Relaxed surfaces of AlSc12Se16 (P2/m)

Miller indices refer to the conventional cell with roughly a = 12.7 Å, b = 7.7 Å, c = 6.6 Å, beta = 100.0°. A slab's termination, or an adsorbate's site, needn't be the most stable one. Unless it was free, the lattice is the bulk crystal's, which may come from another functional.

A (100) slab (2 Al, 24 Sc and 32 Se atoms), relaxed in r2SCAN:
58
Lattice="6.6755 0 0 0 15.348 0 0 0 27.4964" pbc="T T F"
Al 0.001 0 7.511
Sc 3.401 5.916 7.893
Sc 3.401 9.432 7.893
Se 2.188 0 9.009
Se 5.541 1.893 9.017
Se 2.256 3.893 9.006
Se 2.256 11.455 9.006
Se 5.541 13.455 9.017
Se 5.609 5.755 9.056
Se 5.609 9.593 9.056
Se 2.102 7.674 9.163
Sc 1.059 1.903 10.539
Sc 1.059 13.445 10.539
Sc 4.447 0 10.556
Sc 4.472 3.824 10.624
Sc 4.472 11.524 10.624
Sc 1.084 5.735 10.686
Sc 4.487 7.674 10.701
Sc 1.084 9.613 10.686
Se 6.659 0 12.11
Se 3.284 1.92 12.162
Se 6.66 3.803 12.16
Se 3.338 5.745 12.236
Se 6.659 7.674 12.23
Se 3.338 9.603 12.236
Se 6.66 11.545 12.16
Se 3.284 13.428 12.162
Sc 2.138 0 13.741
Sc 2.146 3.837 13.748
Sc 2.146 11.511 13.748
Sc 2.154 7.674 13.755
Se 4.308 0 15.266
Se 0.953 1.929 15.261
Se 4.307 3.871 15.336
Se 1.007 5.754 15.335
Se 1.007 9.594 15.335
Se 4.307 11.477 15.336
Se 0.953 13.419 15.261
Se 4.309 7.674 15.386
Sc 6.481 0 16.796
Sc 3.208 1.939 16.811
Sc 3.208 13.409 16.811
Sc 6.495 3.85 16.873
Sc 6.521 7.674 16.941
Sc 6.495 11.498 16.873
Sc 3.233 5.771 16.957
Sc 3.233 9.577 16.957
Se 2.19 0 18.333
Se 5.358 1.919 18.44
Se 5.358 13.429 18.44
Se 2.036 3.781 18.49
Se 5.427 5.781 18.479
Se 2.104 7.674 18.487
Se 5.427 9.567 18.479
Se 2.036 11.567 18.49
Sc 0.89 1.758 19.603
Sc 0.89 13.59 19.603
Al 4.291 7.674 19.985

A (001) slab (4 Al, 48 Sc and 64 Se atoms), relaxed in r2SCAN:
116
Lattice="12.8199 0 0 0 15.348 0 0 0 28.0182" pbc="T T F"
Al 12.51 0 7.275
Se 4.533 0 8.331
Se 10.964 1.88 8.273
Se 4.548 3.847 8.335
Se 10.936 5.732 8.289
Se 4.537 7.674 8.339
Se 10.936 9.616 8.289
Se 4.548 11.501 8.335
Se 10.964 13.468 8.273
Sc 9.427 7.674 9.195
Sc 9.372 0 9.293
Sc 3.066 1.937 9.283
Sc 9.409 3.857 9.297
Sc 3.045 5.755 9.296
Sc 3.045 9.593 9.296
Sc 9.409 11.491 9.297
Sc 3.066 13.411 9.283
Se 1.144 0 9.841
Se 7.558 1.926 9.81
Se 7.56 5.76 9.817
Se 7.56 9.588 9.817
Se 7.558 13.422 9.81
Se 1.174 3.827 9.861
Se 1.173 7.674 9.871
Se 1.174 11.521 9.861
Sc 12.22 5.724 10.628
Sc 12.22 9.624 10.628
Sc 5.809 0 10.699
Sc 12.224 1.954 10.7
Sc 5.829 3.831 10.709
Sc 5.799 7.674 10.701
Sc 5.829 11.517 10.709
Sc 12.224 13.394 10.7
Se 10.492 7.674 11.607
Se 10.512 0 11.662
Se 4.105 1.929 11.68
Se 10.515 3.84 11.667
Se 4.109 5.742 11.682
Se 4.109 9.606 11.682
Se 10.515 11.508 11.667
Se 4.105 13.419 11.68
Sc 8.644 1.942 12.376
Sc 8.635 5.721 12.374
Sc 2.347 7.674 12.447
Sc 8.635 9.627 12.374
Sc 8.644 13.406 12.376
Sc 2.348 0 12.459
Sc 2.302 3.834 12.45
Sc 2.302 11.514 12.45
Se 6.951 0 13.122
Se 6.951 7.674 13.119
Se 0.517 1.853 13.184
Se 6.936 3.834 13.153
Se 0.514 5.82 13.159
Se 0.514 9.529 13.159
Se 6.936 11.514 13.153
Se 0.517 13.495 13.184
Al 11.571 0 14.046
Al 11.587 7.674 13.972
Se 9.821 5.821 14.834
Se 9.821 9.527 14.834
Se 3.386 0 14.899
Se 9.824 1.854 14.859
Se 3.402 3.84 14.865
Se 3.387 7.674 14.896
Se 3.402 11.508 14.865
Se 9.824 13.494 14.859
Sc 7.991 0 15.571
Sc 1.702 1.953 15.644
Sc 8.036 3.84 15.568
Sc 1.693 5.732 15.642
Sc 7.989 7.674 15.56
Sc 1.693 9.616 15.642
Sc 8.036 11.508 15.568
Sc 1.702 13.395 15.644
Se 6.229 1.932 16.336
Se 6.233 5.745 16.338
Se 6.233 9.603 16.338
Se 6.229 13.416 16.336
Se 12.666 0 16.411
Se 12.642 3.834 16.351
Se 12.646 7.674 16.356
Se 12.642 11.514 16.351
Sc 4.539 0 17.317
Sc 4.509 3.843 17.309
Sc 10.934 5.72 17.319
Sc 4.528 7.674 17.319
Sc 10.934 9.628 17.319
Sc 4.509 11.505 17.309
Sc 10.937 1.95 17.39
Sc 10.937 13.398 17.39
Se 9.165 0 18.147
Se 2.777 1.914 18.202
Se 9.163 3.847 18.157
Se 2.78 5.748 18.208
Se 9.193 7.674 18.178
Se 2.78 9.6 18.208
Se 9.163 11.501 18.157
Se 2.777 13.434 18.202
Sc 7.293 1.919 18.722
Sc 0.928 3.817 18.722
Sc 7.271 5.737 18.735
Sc 0.966 7.674 18.725
Sc 7.271 9.611 18.735
Sc 0.928 11.531 18.722
Sc 7.293 13.429 18.722
Sc 0.911 0 18.823
Se 5.8 0 19.68
Se 12.221 1.942 19.729
Se 5.79 3.827 19.683
Se 12.193 5.794 19.745
Se 5.805 7.674 19.687
Se 12.193 9.554 19.745
Se 5.79 11.521 19.683
Se 12.221 13.406 19.729
Al 10.648 7.674 20.743

A (201) slab (3 Al, 36 Sc and 48 Se atoms), relaxed in r2SCAN with the first 34 atoms held:
87
Lattice="7.674 0 0 0 20.1556 0 0 0 26.9187" pbc="T T F"
Al 0 0 11.125
Se 1.863 1.871 11.648
Se 5.811 1.871 11.648
Se 0 11.988 11.622
Se 3.837 11.965 11.634
Sc 1.946 13.783 12.131
Sc 5.728 13.783 12.131
Sc 3.837 3.749 12.227
Sc 0 3.753 12.279
Se 1.926 5.599 12.728
Se 5.748 5.599 12.728
Se 0 15.678 12.722
Se 3.837 15.675 12.682
Sc 0 7.472 13.211
Sc 3.837 7.472 13.211
Sc 1.981 17.55 13.211
Sc 5.693 17.55 13.211
Se 1.926 9.345 13.693
Se 5.748 9.345 13.693
Se 0 19.422 13.7
Se 3.837 19.424 13.74
Sc 0 11.191 14.143
Sc 3.837 11.195 14.195
Sc 1.946 1.162 14.291
Sc 5.728 1.162 14.291
Se 0 2.956 14.8
Se 3.837 2.979 14.787
Se 1.863 13.073 14.774
Se 5.811 13.073 14.774
Al 0 14.944 15.297
Se 0 6.777 15.794
Se 3.837 6.754 15.806
Se 1.863 16.815 15.82
Se 5.811 16.815 15.82
Se 1.918 7.394 7.532
Se 5.756 7.394 7.532
Se 3.837 17.419 7.489
Se 0 17.488 7.454
Se 3.837 0.974 8.15
Sc 0 9.034 8.247
Sc 3.837 9.032 8.25
Se 1.918 11.039 8.157
Se 5.756 11.039 8.157
Sc 1.963 19.076 8.186
Sc 5.711 19.076 8.186
Se 0 0.891 8.466
Sc 1.969 2.657 9.214
Sc 5.705 2.657 9.214
Sc 0 12.665 9.182
Sc 3.837 12.66 9.196
Se 1.922 14.556 9.422
Se 5.752 14.556 9.422
Se 0 4.496 9.493
Se 3.837 4.534 9.491
Sc 0 16.407 9.915
Sc 1.913 6.392 10.022
Sc 5.761 6.392 10.022
Sc 3.837 16.377 9.984
Se 1.885 18.285 10.649
Se 5.789 18.285 10.649
Se 0 8.211 10.673
Se 3.837 8.204 10.674
Sc 1.925 8.607 16.366
Sc 5.749 8.607 16.366
Sc 0 18.706 16.532
Sc 3.837 18.73 16.454
Se 1.922 0.398 17.012
Se 5.752 0.398 17.012
Se 3.837 10.429 16.959
Se 0 10.46 16.99
Sc 0 2.286 17.239
Sc 3.837 2.287 17.221
Sc 1.983 12.316 17.219
Sc 5.691 12.316 17.219
Se 0 14.083 17.955
Sc 0 5.873 18.16
Sc 3.837 5.863 18.182
Se 1.925 3.939 18.259
Se 5.749 3.939 18.259
Se 3.837 13.992 18.31
Sc 1.961 16.047 18.283
Sc 5.713 16.047 18.283
Se 1.885 7.595 18.973
Se 5.789 7.595 18.973
Se 0 17.639 19.011
Se 3.837 17.711 18.962
Al 0 9.24 19.722

A (001) slab (2 Al, 24 Sc and 32 Se atoms), relaxed in r2SCAN with the first 21 atoms held:
58
Lattice="7.674 0 0 0 12.8199 0 0 0 27.1976" pbc="T T F"
Se 3.837 10.432 11.548
Se 1.926 4.054 11.582
Se 5.748 4.054 11.582
Se 0 10.459 11.577
Sc 3.837 2.322 12.405
Sc 0 2.36 12.442
Sc 1.946 8.636 12.362
Sc 5.728 8.636 12.362
Se 0 6.943 13.143
Se 1.863 0.52 13.188
Se 5.811 0.52 13.188
Se 3.837 6.933 13.167
Al 0 11.579 14.009
Se 1.863 9.818 14.83
Se 5.811 9.818 14.83
Se 0 3.395 14.875
Se 3.837 3.404 14.851
Sc 0 7.978 15.576
Sc 3.837 8.015 15.613
Sc 1.946 1.701 15.657
Sc 5.728 1.701 15.657
Al 0 12.484 7.249
Se 1.89 10.932 8.22
Se 5.784 10.932 8.22
Se 0 4.513 8.29
Se 3.837 4.535 8.287
Sc 1.934 3.018 9.202
Sc 5.74 3.018 9.202
Sc 0 9.328 9.224
Sc 3.837 9.322 9.219
Se 0 1.113 9.821
Se 3.837 1.14 9.825
Se 1.922 7.523 9.79
Se 5.752 7.523 9.79
Sc 0 5.792 10.685
Sc 3.837 5.812 10.697
Sc 1.961 12.196 10.671
Sc 5.713 12.196 10.671
Se 1.929 6.219 16.345
Se 5.745 6.219 16.345
Se 3.837 12.642 16.359
Se 0 12.657 16.386
Sc 0 4.529 17.317
Sc 3.837 4.505 17.31
Sc 1.944 10.923 17.364
Sc 5.73 10.923 17.364
Se 0 9.154 18.138
Se 1.917 2.77 18.205
Se 5.757 2.77 18.205
Se 3.837 9.155 18.163
Sc 1.919 7.278 18.735
Sc 5.755 7.278 18.735
Sc 0 0.902 18.805
Sc 3.837 0.887 18.753
Se 0 5.786 19.686
Se 3.837 5.784 19.682
Se 1.922 12.196 19.707
Se 5.752 12.196 19.707

A (102) slab (4 Al, 48 Sc and 64 Se atoms), relaxed in r2SCAN with the first 46 atoms held:
116
Lattice="7.674 0 0 0 27.6697 0 0 0 27.7961" pbc="T T F"
Sc 1.981 1.38 11.609
Sc 5.693 1.38 11.609
Al 0 15.215 11.609
Se 1.863 13.31 11.989
Se 5.811 13.31 11.989
Se 3.837 27.139 11.985
Se 0 27.159 12.019
Sc 0 11.346 12.277
Sc 3.837 11.373 12.322
Sc 1.946 25.202 12.35
Sc 5.728 25.202 12.35
Se 1.926 9.496 12.712
Se 5.748 9.496 12.712
Se 0 23.371 12.708
Se 3.837 23.356 12.729
Sc 0 7.608 13.129
Sc 3.837 7.608 13.129
Se 1.926 5.719 13.545
Se 5.748 5.719 13.545
Se 0 19.514 13.549
Se 3.837 19.529 13.528
Sc 3.837 3.842 13.935
Sc 1.946 17.683 13.907
Sc 5.728 17.683 13.907
Sc 0 3.87 13.98
Se 0 15.726 14.238
Se 1.863 1.905 14.268
Se 5.811 1.905 14.268
Se 3.837 15.746 14.272
Al 0 0 14.648
Sc 1.981 13.835 14.648
Sc 5.693 13.835 14.648
Se 3.837 11.924 15.024
Se 1.863 25.764 15.028
Se 5.811 25.764 15.028
Se 0 11.944 15.058
Sc 0 23.8 15.316
Sc 1.946 9.987 15.389
Sc 5.728 9.987 15.389
Sc 3.837 23.827 15.361
Se 0 8.156 15.747
Se 3.837 8.141 15.768
Se 1.926 21.951 15.751
Se 5.748 21.951 15.751
Sc 0 20.062 16.167
Sc 3.837 20.062 16.167
Se 0 22.104 7.472
Se 3.837 22.109 7.481
Se 0 18.425 8.113
Se 3.837 18.467 8.084
Sc 1.917 20.434 8.072
Sc 5.757 20.434 8.072
Al 0 2.47 8.33
Se 3.837 14.687 8.515
Sc 1.984 16.662 8.769
Sc 5.69 16.662 8.769
Se 1.889 0.726 8.904
Se 5.785 0.726 8.904
Se 0 14.766 8.88
Sc 1.954 12.831 9.457
Sc 5.72 12.831 9.457
Sc 0 26.599 9.473
Sc 3.837 26.597 9.463
Se 0 11.102 9.567
Se 3.837 11.068 9.627
Se 1.923 24.706 9.596
Se 5.751 24.706 9.596
Sc 0 22.795 10.072
Sc 3.837 22.81 10.083
Se 0 6.95 10.486
Se 3.837 6.969 10.484
Se 1.926 20.924 10.635
Se 5.748 20.924 10.635
Sc 0 19.027 10.927
Sc 3.837 19.001 10.911
Sc 1.93 5.282 10.991
Sc 5.744 5.282 10.991
Se 0 3.266 11.148
Se 3.837 3.301 11.145
Se 1.879 17.062 11.297
Se 5.795 17.062 11.297
Se 0 4.409 16.535
Se 3.837 4.434 16.49
Se 1.928 18.159 16.663
Se 5.746 18.159 16.663
Sc 0 16.242 16.787
Sc 3.837 16.211 16.812
Sc 1.954 2.558 16.92
Sc 5.72 2.558 16.92
Se 0 0.582 17.186
Se 3.837 0.559 17.156
Se 1.89 14.473 17.303
Se 5.784 14.473 17.303
Sc 1.947 26.334 17.758
Sc 5.727 26.334 17.758
Al 0 12.409 18.046
Se 1.881 10.348 18.124
Se 5.793 10.348 18.124
Se 0 24.41 18.101
Se 3.837 24.406 18.119
Sc 0 8.488 18.262
Sc 3.837 8.534 18.289
Sc 1.915 22.439 18.299
Sc 5.759 22.439 18.299
Se 0 20.746 18.81
Se 3.837 20.756 18.816
Sc 0 4.888 19.019
Sc 3.837 4.869 18.984
Se 1.928 6.79 19.234
Se 5.746 6.79 19.234
Sc 3.837 1.089 19.718
Se 1.919 3.074 19.71
Se 5.755 3.074 19.71
Sc 0 1.093 19.771
Se 1.921 27.062 20.316
Se 5.753 27.062 20.316

A (102) slab (4 Al, 48 Sc and 64 Se atoms), relaxed in r2SCAN with the first 48 atoms held:
116
Lattice="7.674 0 0 0 27.6697 0 0 0 28.1759" pbc="T T F"
Se 0 20.61 11.588
Se 3.837 20.596 11.609
Sc 0 4.847 12.008
Sc 3.837 4.847 12.008
Se 1.926 2.958 12.425
Se 5.748 2.958 12.425
Se 0 16.753 12.429
Se 3.837 16.768 12.408
Sc 3.837 1.082 12.815
Sc 1.946 14.922 12.787
Sc 5.728 14.922 12.787
Sc 0 1.109 12.86
Se 0 12.965 13.117
Se 1.863 26.814 13.148
Se 5.811 26.814 13.148
Se 3.837 12.985 13.152
Sc 1.981 11.074 13.528
Sc 5.693 11.074 13.528
Al 0 24.909 13.528
Se 0 9.183 13.938
Se 3.837 9.163 13.904
Se 1.863 23.004 13.908
Se 5.811 23.004 13.908
Sc 0 21.039 14.196
Sc 3.837 21.067 14.241
Sc 1.946 7.226 14.269
Sc 5.728 7.226 14.269
Se 0 5.395 14.627
Se 3.837 5.381 14.648
Se 1.926 19.19 14.631
Se 5.748 19.19 14.631
Sc 0 17.301 15.047
Sc 3.837 17.301 15.047
Se 3.837 1.553 15.447
Se 0 1.538 15.468
Se 1.926 15.413 15.464
Se 5.748 15.413 15.464
Sc 1.946 27.377 15.826
Sc 5.728 27.377 15.826
Sc 3.837 13.536 15.854
Sc 0 13.563 15.898
Se 1.863 11.599 16.187
Se 5.811 11.599 16.187
Se 0 25.42 16.156
Se 3.837 25.44 16.191
Al 0 9.694 16.567
Sc 1.981 23.529 16.567
Sc 5.693 23.529 16.567
Al 0 27.334 7.199
Se 1.892 25.603 7.785
Se 5.782 25.603 7.785
Se 1.923 21.894 8.395
Se 5.751 21.894 8.395
Sc 0 23.816 8.418
Sc 3.837 23.817 8.46
Se 1.927 18.172 8.935
Se 5.747 18.172 8.935
Sc 0 20.097 9.112
Sc 3.837 20.11 9.13
Se 0 4.178 9.36
Se 3.837 4.193 9.352
Sc 1.931 2.506 9.868
Sc 5.743 2.506 9.868
Sc 3.837 16.421 9.88
Sc 0 16.465 9.909
Se 0 0.501 10.025
Se 3.837 0.53 10.031
Se 1.881 14.603 10.038
Se 5.793 14.603 10.038
Al 0 12.532 10.114
Sc 1.964 26.268 10.442
Sc 5.71 26.268 10.442
Se 1.891 10.44 10.872
Se 5.783 10.44 10.872
Se 0 24.4 10.985
Se 3.837 24.409 11.014
Sc 1.952 22.443 11.179
Sc 5.722 22.443 11.179
Sc 0 8.675 11.387
Sc 3.837 8.704 11.362
Se 1.927 6.754 11.515
Se 5.747 6.754 11.515
Se 1.876 7.847 16.879
Se 5.798 7.847 16.879
Se 0 21.625 16.964
Se 3.837 21.608 16.993
Sc 1.909 19.648 17.182
Sc 5.765 19.648 17.182
Sc 0 5.879 17.254
Sc 3.837 5.905 17.269
Se 1.928 3.983 17.541
Se 5.746 3.983 17.541
Se 0 17.957 17.687
Se 3.837 17.968 17.683
Sc 0 2.13 18.111
Sc 3.837 2.106 18.101
Se 3.837 13.844 18.549
Se 1.914 0.19 18.563
Se 5.76 0.19 18.563
Se 0 13.807 18.61
Sc 1.955 12.081 18.718
Sc 5.719 12.081 18.718
Sc 0 25.886 18.739
Sc 3.837 25.893 18.742
Se 1.92 24.185 19.206
Se 5.754 24.185 19.206
Se 0 10.141 19.287
Sc 1.985 8.244 19.407
Sc 5.69 8.244 19.407
Se 3.837 10.221 19.659
Sc 1.918 4.476 20.106
Sc 5.756 4.476 20.106
Se 3.837 6.441 20.094
Se 0 6.485 20.066
Se 0 2.804 20.705
Se 3.837 2.797 20.693

A (101) slab (2 Al, 24 Sc and 32 Se atoms), relaxed in r2SCAN with the first 29 atoms held:
58
Lattice="7.674 0 0 0 15.5157 0 0 0 23.1666" pbc="T T F"
Se 0 3.884 10.23
Se 0 11.68 10.227
Se 3.837 11.662 10.245
Sc 1.946 13.546 10.235
Sc 5.728 13.546 10.235
Se 0 0.014 10.294
Se 3.837 0.001 10.257
Sc 1.981 1.949 10.262
Sc 5.693 1.949 10.262
Se 3.837 3.896 10.268
Sc 1.946 5.868 10.289
Sc 5.728 5.868 10.289
Se 0 7.733 10.297
Se 3.837 7.752 10.279
Se 1.926 9.691 12.933
Se 5.748 9.691 12.933
Sc 0 11.59 12.869
Sc 3.837 11.608 12.919
Al 0 0 12.972
Se 1.863 1.943 12.973
Se 5.811 1.943 12.973
Sc 3.837 3.908 13.025
Se 1.926 5.824 13.011
Se 5.748 5.824 13.011
Sc 0 7.758 12.972
Sc 3.837 7.758 12.972
Se 1.863 13.573 12.971
Se 5.811 13.573 12.971
Sc 0 3.926 13.074
Se 1.926 9.812 7.148
Se 5.748 9.812 7.148
Al 0 4.03 7.196
Se 1.926 13.573 7.359
Se 5.748 13.573 7.359
Se 1.892 1.82 7.53
Se 5.782 1.82 7.53
Se 1.881 6.092 7.53
Se 5.793 6.092 7.53
Sc 3.837 0.013 7.679
Sc 3.837 7.905 7.734
Sc 0 11.657 7.704
Sc 3.837 11.661 7.723
Sc 0 15.499 7.696
Sc 0 7.942 7.769
Sc 1.952 1.885 15.55
Sc 5.722 1.885 15.55
Sc 1.915 9.636 15.519
Sc 5.759 9.636 15.519
Sc 1.975 13.504 15.518
Sc 5.699 13.504 15.518
Se 3.837 3.648 15.728
Se 0 7.884 15.691
Se 3.837 7.884 15.686
Se 0 3.607 15.782
Se 0 11.635 15.82
Se 3.837 11.596 15.835
Se 0 15.391 15.788
Se 3.837 15.396 16.122
